Relaxed structures from a DFT study of the 180° domain wall on (11-20) in wurtzite Al0.750Gd0.250N

They can include metastable forms and reference structures, such as a clean host or a free molecule. Learned potentials proposed many of the starting structures, and made any amorphous part.

The alloy with the wall at one place (90 Al, 30 Gd and 120 N atoms), relaxed in r2SCAN+rVV10:
240
Lattice="10.3699 0 0 0 11.3826 0 -0.1735 2.8171 24.6554" pbc="T T T"
N 0.422 10.475 0.679
N 2.867 3.184 0.776
N 0.288 4.943 0.771
Al 10.329 8.649 0.799
N 2.947 8.873 0.825
Al 2.337 10.642 0.798
N 7.979 3.1 0.893
Gd 5.213 3.265 0.867
Al 2.219 4.984 0.92
Al 7.665 5 0.871
N 5.781 5.453 0.923
Al 4.828 8.798 0.939
Gd 7.872 10.778 0.888
Al 10.048 3.161 0.952
N 8.46 8.69 1.144
N 5.548 10.495 1.178
N 0.591 7.598 2.21
N 2.782 0.392 2.348
Al 2.37 2.348 2.418
Al 4.804 5.936 2.393
Al 10.229 5.858 2.43
Al 2.464 7.764 2.362
N 8.378 5.653 2.483
N 2.91 5.819 2.535
N 5.037 7.803 2.49
Al 4.754 11.611 2.46
Gd 0.129 0.415 2.569
Al 7.562 2.195 2.613
N 0.483 2.611 2.562
N 8.29 0.528 2.677
N 5.629 1.894 2.66
Gd 7.342 7.644 2.678
N 5.707 4.746 3.63
Al 4.953 3.021 4.012
Al 7.624 4.856 3.996
N 2.743 8.836 3.992
Al 4.641 8.833 4.003
N 3.005 3.112 4.072
Al 2.287 4.899 4.142
Gd -0.019 8.814 4.097
N 4.841 10.721 4.104
N 8.224 3.12 4.171
Al 10.148 3.244 4.201
N 0.362 5.095 4.2
Al 2.639 10.835 4.171
Gd 7.22 10.797 4.305
N 8.183 8.828 4.361
N 0.717 10.897 4.536
N 5.687 7.945 5.329
Gd 5.145 5.787 5.514
N 5.57 2.302 5.632
Al 2.341 2.271 5.737
N 7.986 5.9 5.689
Al 4.85 11.895 5.651
N 0.416 2.292 5.792
Al 7.548 2.306 5.771
N 2.88 5.553 5.839
Al 9.95 5.883 5.819
Al 7.645 7.833 5.794
Al 10.123 11.84 5.824
N 3.021 11.915 5.754
Gd 2.257 7.661 5.91
N 8.295 11.973 5.852
N 0.017 7.703 6.111
N 5.906 10.986 6.863
Al 4.899 3.15 7.237
Gd 5.242 8.935 7.247
N 8.184 3.205 7.312
Al 7.791 10.925 7.309
N 2.919 3.108 7.441
Al 10.062 3.122 7.392
Al 2.073 4.839 7.401
N 5.718 4.831 7.406
N 0.199 4.936 7.359
Al 7.582 4.994 7.442
Gd 2.107 10.7 7.443
N 7.899 8.819 7.503
N 10.207 10.721 7.482
Al 9.81 8.786 7.565
N 2.988 8.635 7.758
N 5.594 2.257 8.638
Al 7.462 2.361 8.82
Gd 4.51 6.152 8.758
N 8.243 5.989 8.944
Gd 5.118 11.613 8.9
N 7.999 11.929 8.894
N 0.312 2.184 8.983
Al 2.271 2.16 9.024
N 2.16 5.948 9.048
Al 10.301 5.982 9.005
Al 9.943 11.8 9.045
Al 7.494 7.702 9.124
N 0.112 7.958 9.129
Al 2.013 7.867 9.159
N 5.629 7.948 9.177
N 2.839 11.773 9.251
N 7.535 3.375 10.401
Gd 5.178 3.193 10.568
Al 8.332 5.03 10.604
N 10.183 10.768 10.647
Al 0.493 3.151 10.684
N 2.394 3.163 10.676
N 10.257 4.957 10.718
N 4.47 5.247 10.697
Gd 7.888 10.587 10.688
Al 2.611 5.093 10.768
Al 5.521 8.734 10.843
N 2.211 8.844 10.784
Al 0.29 8.899 10.795
Al 2.987 10.62 10.786
N 7.483 8.409 10.862
N 4.957 10.498 10.895
Gd 8.251 2.301 12.214
Al 0.478 11.572 12.23
N 4.585 1.864 12.265
N 0.169 2.143 12.322
Al 2.718 2.078 12.308
N 7.923 5.776 12.335
Al 8.237 7.655 12.343
Al 2.793 7.9 12.345
N 4.633 8.086 12.333
N 2.36 11.532 12.323
N 7.143 11.815 12.33
Al 0.264 5.965 12.358
N 2.185 6.031 12.389
Gd 5.597 6.108 12.361
N 10.134 7.843 12.354
Al 5.302 11.565 12.386
N 10.099 10.539 13.644
N 7.199 8.459 13.731
N 2.375 3.162 13.916
Al 0.412 8.781 13.911
Al 5.318 8.76 13.914
Al 2.958 10.713 13.944
Gd 5.369 3.004 14.005
Al 0.447 3.215 13.988
Al 8.236 4.935 14.037
N 10.17 5.037 13.998
Al 2.822 5.053 13.951
N 2.32 8.847 14.002
Gd 7.832 10.609 13.971
N 7.612 3.19 14.133
N 4.675 5.077 14.091
N 4.966 10.684 14.103
N 2.364 11.826 15.343
N 4.788 7.686 15.378
Al 2.839 7.734 15.517
Gd 0.156 11.71 15.514
Al 2.873 2.248 15.551
N 9.991 2.483 15.566
N 7.342 5.683 15.605
N 2.268 5.935 15.56
Al 5.399 5.87 15.588
Al 0.388 5.96 15.584
N -0.067 7.854 15.557
Al 8.1 2.314 15.712
Gd 8.073 7.762 15.651
Al 5.489 11.701 15.754
N 4.785 2.081 15.934
N 7.548 11.812 15.874
N 2.12 3.32 16.912
Al 0.254 3.29 17.13
Al 2.871 5.049 17.142
N 4.824 5.019 17.206
Al 8.05 4.997 17.241
N 9.998 5.121 17.176
N 2.278 8.405 17.218
Gd 2.696 10.624 17.241
N 4.903 10.767 17.215
Al 5.544 3.23 17.259
N 7.504 3.196 17.293
Al 0.359 8.631 17.302
Gd 5.404 8.651 17.282
Al 8.219 10.757 17.398
N 10.233 10.537 17.478
N 7.667 8.949 17.581
N 10.179 2.212 18.805
Al 8.181 2.295 18.834
Al 0.279 5.848 18.828
N 7.393 5.959 18.82
N 7.754 11.868 18.792
Gd 2.744 2.423 18.876
N 4.978 2.603 18.869
N 2.214 5.743 18.916
Al 5.416 5.797 18.873
N 4.592 7.447 18.944
Al 2.749 7.62 18.873
N 10.141 7.721 18.917
Al 8.221 7.752 18.965
Al 0.342 11.667 18.987
Gd 5.476 11.849 19.042
N 2.239 11.68 19.136
N 9.875 4.859 20.238
N 2.228 8.822 20.299
N 7.47 3.164 20.441
Al 8.011 4.99 20.41
Al 0.189 3.109 20.494
Al 5.517 3.207 20.502
Al 0.34 8.803 20.484
Al 2.904 4.977 20.619
N 4.914 5.022 20.592
N 7.726 8.483 20.598
Gd 5.476 8.56 20.613
N -0.02 10.723 20.603
Al 2.754 10.671 20.611
Gd 8.153 10.698 20.585
N 2.033 3.284 20.804
N 4.649 10.596 20.768
N 4.598 13.411 21.727
Al 5.269 11.671 22.133
N 7.128 12.014 22.097
Al 2.742 13.523 22.104
N 9.998 13.524 22.134
Al 8.013 13.681 22.059
N 2.334 5.746 22.222
Gd 0.122 5.765 22.211
Al 5.574 5.857 22.229
N 7.634 5.876 22.173
Al 8.207 7.742 22.222
N 10.186 8.019 22.204
Al 0.378 11.655 22.222
Gd 2.79 7.882 22.306
N 2.268 11.642 22.272
N 5.022 7.634 22.565
N 7.422 3.234 23.539
N 4.779 4.966 23.64
Gd 5.187 2.863 23.732
N 10.138 10.701 23.721
Al 0.296 2.985 23.79
N 2.345 3.055 23.805
Al 2.882 4.932 23.802
Al 8.037 4.927 23.836
N 7.539 8.543 23.769
N 4.921 10.731 23.828
Gd 7.857 10.731 23.817
Al 5.582 8.835 23.855
Al 0.279 8.903 23.856
Al 2.854 10.737 23.861
N 2.187 9.013 24.131
N 9.935 4.711 24.176

The alloy with the wall at one place (90 Al, 30 Gd and 120 N atoms), relaxed in r2SCAN+rVV10:
240
Lattice="10.3699 0 0 0 11.3826 0 -0.1735 2.8171 24.6554" pbc="T T T"
N 0.435 10.481 0.688
N 2.877 3.193 0.788
N 0.302 4.949 0.776
Al 10.347 8.651 0.805
N 2.964 8.882 0.83
Al 2.35 10.649 0.804
N 7.99 3.109 0.897
Gd 5.219 3.272 0.889
Al 2.233 4.993 0.925
Al 7.671 5.005 0.875
N 5.785 5.456 0.924
Al 4.846 8.802 0.946
Gd 7.906 10.782 0.877
Al 10.062 3.167 0.955
N 8.48 8.691 1.148
N 5.58 10.493 1.195
N 0.612 7.601 2.215
N 2.805 0.398 2.353
Al 2.389 2.355 2.428
Al 4.818 5.939 2.396
Al 10.239 5.864 2.433
Al 2.486 7.769 2.368
N 8.389 5.66 2.481
N 2.924 5.824 2.542
N 5.05 7.805 2.502
Al 4.778 11.614 2.465
Gd 0.154 0.42 2.581
Al 7.58 2.199 2.606
N 0.502 2.612 2.562
N 8.318 0.535 2.664
N 5.65 1.895 2.677
Gd 7.359 7.649 2.677
N 5.724 4.75 3.638
Al 4.973 3.025 4.03
Al 7.64 4.864 3.998
N 2.766 8.847 3.995
Al 4.666 8.84 4.016
N 3.027 3.121 4.081
Al 2.285 4.899 4.142
Gd 0.01 8.827 4.092
N 4.87 10.724 4.107
N 8.238 3.123 4.154
Al 10.16 3.246 4.193
N 0.369 5.087 4.197
Al 2.671 10.851 4.169
Gd 7.247 10.793 4.274
N 8.209 8.828 4.357
N 0.754 10.913 4.557
N 5.707 7.961 5.351
Gd 5.089 5.817 5.49
Al 4.884 11.887 5.645
N 5.59 2.295 5.654
Al 7.563 2.303 5.742
N 8.039 5.911 5.672
N 3.062 11.943 5.748
N 0.44 2.307 5.787
Al 2.372 2.295 5.757
N 2.846 5.548 5.832
Al 10.011 5.887 5.825
Al 7.659 7.833 5.784
Al 10.128 11.85 5.824
N 8.3 11.969 5.83
Gd 2.303 7.673 5.917
N 0.069 7.706 6.079
N 5.9 10.986 6.909
N 8.192 3.22 7.248
Al 4.964 3.157 7.271
N 5.718 4.865 7.329
Al 7.581 4.991 7.346
Gd 5.284 8.924 7.303
Al 7.802 10.928 7.297
Al 10.065 3.148 7.36
N 0.251 4.975 7.44
Gd 2.09 10.695 7.359
N 2.953 3.098 7.498
Al 2.179 4.88 7.479
N 7.95 8.806 7.488
Al 9.874 8.768 7.534
N 10.219 10.687 7.452
N 3.032 8.682 7.746
N 5.716 2.341 8.738
Al 7.593 2.337 8.815
Gd 4.885 11.732 8.817
N 0.219 2.172 8.928
N 8.111 5.995 8.908
N 8.08 11.886 8.874
Al 2.083 2.2 9.043
Al 10.058 5.989 9.019
Gd 4.878 6.053 9.001
N 2.563 5.902 9.106
Al 7.58 7.779 9.125
N 0.246 7.867 9.078
Al 9.966 11.718 9.058
Al 2.152 7.806 9.167
N 2.641 11.815 9.221
N 5.747 8.091 9.336
N 8.286 3.346 10.247
Gd 4.667 3.084 10.539
Al 10.163 3.206 10.526
Al 7.616 5.061 10.538
Gd 7.358 10.467 10.467
N 0.251 10.642 10.598
N 2.326 3.159 10.7
N 5.758 4.952 10.675
N 0.115 5.114 10.702
Al 2 5.057 10.747
N 8.283 8.429 10.73
Al 10.108 8.72 10.738
N 2.753 8.76 10.738
Al 4.692 8.87 10.708
Al 2.202 10.706 10.712
N 5.109 10.654 10.755
N 8.217 11.612 12.02
N 5.474 1.849 12.126
Gd 7.76 2.311 12.131
Al 7.406 7.77 12.233
N 5.471 8.143 12.192
Al 10.046 11.541 12.176
N 0.055 2.149 12.299
Al 1.998 2.111 12.285
N 2.656 5.935 12.313
N 7.947 5.91 12.337
Al 9.927 6.021 12.309
N 0.282 7.784 12.324
Al 2.186 7.792 12.3
Al 4.679 11.599 12.252
N 2.719 11.673 12.307
Gd 4.987 6.025 12.434
N 10.093 10.499 13.742
N 2.217 3.115 13.919
N 7.325 8.614 13.895
Al 0.404 8.795 13.945
Al 5.399 8.806 13.912
Gd 7.719 10.738 13.915
Al 0.231 3.239 13.995
Al 2.744 4.959 14.003
N 10.036 5.069 13.992
N 2.352 8.845 13.962
Al 2.886 10.707 13.96
N 4.954 10.733 14.041
Gd 5.276 2.895 14.082
Al 8.079 4.961 14.088
N 7.502 3.204 14.2
N 4.591 4.908 14.278
N 4.756 7.637 15.26
N 2.306 11.799 15.357
N 2.208 5.922 15.546
Al 2.82 7.718 15.469
Gd 0.091 11.719 15.537
Al 2.772 2.226 15.58
N 9.912 2.507 15.597
Al 5.377 5.835 15.632
Al 0.337 5.96 15.577
N -0.034 7.854 15.572
N 7.288 5.725 15.656
Gd 8.126 7.79 15.712
Al 8.035 2.336 15.758
Al 5.444 11.678 15.778
N 7.496 11.844 15.907
N 4.683 2.021 16.044
N 2.063 3.336 16.919
Al 0.201 3.305 17.15
Al 2.83 5.059 17.15
N 9.957 5.14 17.186
N 2.293 8.386 17.2
Gd 5.385 8.573 17.227
N 4.881 10.672 17.189
Al 5.493 3.233 17.305
N 7.452 3.219 17.336
N 4.783 5.029 17.262
Al 8.009 5.016 17.274
Al 0.372 8.629 17.315
Gd 2.672 10.609 17.251
Al 8.18 10.762 17.416
N 10.216 10.531 17.497
N 7.626 8.965 17.627
N 10.152 2.218 18.821
Al 0.26 5.859 18.839
N 7.718 11.881 18.807
Al 8.147 2.307 18.862
Gd 2.724 2.44 18.876
N 4.954 2.599 18.917
N 2.194 5.752 18.925
Al 5.399 5.804 18.913
N 7.374 5.978 18.853
Al 2.745 7.626 18.877
N 10.133 7.731 18.924
N 4.584 7.46 18.954
Al 8.209 7.77 18.991
Al 0.333 11.676 18.996
Gd 5.439 11.835 18.994
N 2.235 11.695 19.137
N 9.866 4.866 20.249
N 2.222 8.843 20.289
Al 8.002 5.001 20.432
Al 0.179 3.116 20.508
Al 5.508 3.208 20.537
N 7.46 3.178 20.467
Al 0.333 8.82 20.491
Al 2.897 4.982 20.632
N 4.903 5.028 20.617
N 7.734 8.506 20.622
Gd 5.483 8.592 20.6
N -0.026 10.74 20.613
Al 2.755 10.691 20.615
Gd 8.143 10.722 20.598
N 2.027 3.29 20.815
N 4.655 10.631 20.764
N 4.6 13.429 21.773
Al 5.277 11.692 22.142
N 7.136 12.03 22.125
Al 2.746 13.536 22.119
Al 8.013 13.695 22.078
Gd 0.125 5.775 22.217
N 2.336 5.759 22.233
Al 5.572 5.878 22.24
N 7.636 5.891 22.185
Al 8.211 7.753 22.235
N 10.195 8.029 22.211
Al 0.381 11.665 22.231
N 9.998 13.534 22.15
Gd 2.793 7.896 22.298
N 2.272 11.653 22.279
N 5.026 7.66 22.549
N 7.42 3.255 23.549
N 4.784 4.992 23.656
N 10.153 10.706 23.729
Gd 5.19 2.885 23.762
Al 0.308 2.997 23.8
N 2.35 3.07 23.817
Al 8.041 4.942 23.844
Al 2.888 4.95 23.813
N 7.544 8.548 23.779
N 4.929 10.736 23.833
Gd 7.872 10.732 23.824
Al 5.587 8.842 23.855
Al 0.293 8.909 23.861
Al 2.868 10.745 23.866
N 2.202 9.019 24.133
N 9.941 4.719 24.181

The alloy with the wall at one place (90 Al, 30 Gd and 120 N atoms), relaxed in r2SCAN+rVV10:
240
Lattice="10.3699 0 0 0 11.3826 0 -0.1735 2.8171 24.6554" pbc="T T T"
N 0.436 10.466 0.686
N 2.876 3.178 0.789
N 0.302 4.936 0.779
Al 10.344 8.64 0.796
N 2.959 8.867 0.828
Al 2.349 10.635 0.803
N 7.984 3.091 0.901
Gd 5.218 3.258 0.889
Al 2.234 4.979 0.928
Al 7.667 4.989 0.884
N 5.781 5.447 0.935
Al 4.839 8.791 0.949
Gd 7.888 10.768 0.881
Al 10.056 3.154 0.959
N 8.472 8.678 1.11
N 5.565 10.488 1.194
N 0.598 7.591 2.214
N 2.797 0.387 2.355
Al 2.381 2.346 2.431
Al 4.81 5.931 2.406
Al 10.232 5.85 2.434
Al 2.473 7.761 2.369
N 8.383 5.644 2.487
N 2.916 5.818 2.545
N 5.048 7.799 2.512
Al 4.769 11.607 2.473
Gd 0.144 0.41 2.572
Al 7.57 2.188 2.615
N 0.492 2.603 2.567
Gd 7.358 7.638 2.646
N 8.309 0.522 2.672
N 5.64 1.888 2.686
N 5.711 4.742 3.648
Al 4.959 3.017 4.039
Al 7.625 4.857 4.005
N 2.754 8.844 3.995
Al 4.658 8.835 4.029
N 3.013 3.116 4.083
Al 2.272 4.894 4.143
Gd -0.011 8.818 4.089
N 4.869 10.718 4.118
N 8.223 3.114 4.165
Al 10.146 3.237 4.197
N 0.356 5.078 4.199
Al 2.65 10.845 4.167
N 8.18 8.809 4.345
Gd 7.237 10.787 4.281
N 0.728 10.906 4.553
N 5.671 7.959 5.389
Gd 5.072 5.81 5.501
N 5.569 2.291 5.671
N 8.02 5.904 5.68
N 3.04 11.937 5.735
Al 4.864 11.879 5.665
N 0.417 2.298 5.792
Al 2.351 2.288 5.757
Al 7.539 2.301 5.756
N 2.829 5.551 5.828
Al 9.996 5.884 5.823
Al 7.625 7.824 5.78
Al 10.101 11.843 5.823
Gd 2.297 7.677 5.925
N 8.269 11.964 5.853
N 0.057 7.703 6.071
N 5.865 10.989 6.952
Al 4.932 3.156 7.286
N 8.17 3.214 7.266
N 5.695 4.865 7.348
Al 7.775 10.928 7.323
Al 10.046 3.144 7.366
N 0.234 4.972 7.435
Al 7.558 4.987 7.357
Gd 5.286 8.924 7.352
Gd 2.077 10.694 7.351
N 10.19 10.686 7.447
N 2.924 3.096 7.492
Al 2.166 4.879 7.473
N 7.928 8.791 7.49
Al 9.858 8.762 7.525
N 3.035 8.69 7.754
Al 7.558 2.344 8.833
N 5.678 2.364 8.771
N 0.188 2.169 8.941
N 8.08 5.982 8.924
Gd 4.892 11.733 8.889
N 8.043 11.882 8.921
Al 2.061 2.204 9.049
Al 10.034 5.982 9.011
Gd 4.878 6.089 9.01
Al 9.942 11.716 9.046
N 2.572 5.902 9.095
Al 7.573 7.776 9.14
N 0.263 7.857 9.054
Al 2.174 7.807 9.175
N 2.643 11.818 9.197
N 5.748 8.132 9.435
N 8.215 3.323 10.297
Al 10.1 3.195 10.544
Gd 7.374 10.452 10.536
Gd 4.649 3.14 10.569
Al 7.582 5.064 10.584
N 0.233 10.643 10.55
N 2.315 3.166 10.69
N 5.706 5.049 10.742
N 0.092 5.09 10.665
Al 1.975 5.051 10.706
N 8.304 8.424 10.7
Al 10.117 8.714 10.687
Al 2.187 10.724 10.681
N 2.799 8.748 10.767
Al 4.76 8.926 10.829
N 5.114 10.709 10.861
Gd 7.643 2.198 12.128
N 5.417 1.853 12.161
N 8.266 11.502 12.201
Al 10.093 11.531 12.171
N 0.012 2.176 12.327
Al 1.961 2.182 12.322
N 2.583 5.938 12.297
N 8.009 5.895 12.34
Al 9.951 5.966 12.302
N 0.281 7.756 12.266
Al 2.131 7.821 12.322
Al 7.557 7.774 12.288
N 2.625 11.711 12.266
Gd 4.861 6.228 12.423
N 5.684 8.365 12.431
Al 4.554 11.625 12.361
N 0.269 10.469 13.607
N 2.623 3.14 13.828
Al 2.067 4.944 13.849
N 8.268 8.569 13.783
Al 10.133 8.691 13.808
Al 2.145 10.701 13.805
N 0.127 5.041 13.904
N 2.745 8.816 13.871
Al 4.657 8.961 13.931
Gd 7.307 10.549 13.853
Gd 4.957 3.045 13.963
Al 9.86 3.266 13.969
Al 7.426 5.054 14.01
N 7.883 3.254 14.106
N 5.548 5.096 14.077
N 5.017 10.832 14.086
N 4.792 7.681 15.331
N 2.148 11.851 15.316
Al 2.704 2.229 15.521
N 2.278 5.902 15.512
Al 2.807 7.698 15.492
Gd 10.257 11.671 15.477
Al 0.363 5.961 15.609
N 0.017 7.842 15.597
N 9.91 2.47 15.654
Al 5.495 5.948 15.675
Al 5.382 11.756 15.735
Al 8.025 2.324 15.756
N 7.416 5.815 15.759
Gd 8.159 7.841 15.823
N 7.571 11.783 15.799
N 4.723 2.107 15.96
N 2.082 3.336 16.898
Al 0.23 3.284 17.15
Al 2.862 5.05 17.117
N 4.807 5.05 17.203
N 10.007 5.115 17.202
N 2.325 8.415 17.204
Gd 2.624 10.67 17.159
N 4.838 10.787 17.177
N 7.448 3.23 17.305
Al 5.496 3.255 17.264
Al 8.072 5.017 17.298
Al 0.41 8.632 17.324
Gd 5.334 8.677 17.27
Al 8.149 10.778 17.41
N 10.202 10.524 17.481
N 7.564 9.023 17.742
N 10.159 2.215 18.825
Al 8.149 2.323 18.843
Al 0.285 5.85 18.847
N 7.683 11.926 18.754
Gd 2.712 2.434 18.861
N 4.939 2.635 18.882
N 2.217 5.749 18.913
Al 5.415 5.806 18.895
N 7.392 5.968 18.872
Al 2.76 7.627 18.881
N 10.132 7.724 18.915
N 4.598 7.459 18.959
Al 8.205 7.763 19.026
Al 0.336 11.668 18.981
Gd 5.412 11.865 19.011
N 2.236 11.677 19.114
N 9.878 4.864 20.257
N 2.211 8.824 20.295
Al 8.011 4.997 20.445
Al 0.184 3.109 20.508
Al 5.508 3.214 20.514
N 7.462 3.176 20.454
Al 0.325 8.807 20.498
Gd 8.125 10.703 20.516
Al 2.909 4.977 20.624
N 4.912 5.031 20.609
Gd 5.504 8.566 20.618
N -0.044 10.729 20.599
Al 2.755 10.667 20.592
N 7.754 8.485 20.662
N 2.033 3.284 20.807
N 4.653 10.596 20.757
N 4.607 13.409 21.74
Al 5.28 11.667 22.126
N 7.142 11.997 22.069
Al 2.748 13.518 22.102
N 10 13.522 22.145
Al 8.011 13.672 22.059
N 2.346 5.746 22.231
Gd 0.136 5.758 22.231
Al 5.577 5.863 22.246
N 7.64 5.872 22.201
N 10.206 8.009 22.223
Al 0.379 11.651 22.215
Al 8.223 7.733 22.265
Gd 2.799 7.885 22.3
N 2.272 11.636 22.261
N 5.031 7.642 22.569
N 7.418 3.221 23.542
Gd 5.183 2.859 23.747
N 4.789 4.966 23.657
N 10.173 10.692 23.724
Al 0.306 2.977 23.798
N 2.355 3.05 23.809
Al 2.893 4.932 23.811
Al 8.039 4.913 23.849
N 7.547 8.537 23.799
N 4.932 10.732 23.83
Gd 7.897 10.716 23.779
Al 5.59 8.835 23.868
Al 0.304 8.895 23.866
Al 2.863 10.735 23.859
N 2.21 9.004 24.136
N 9.937 4.697 24.191
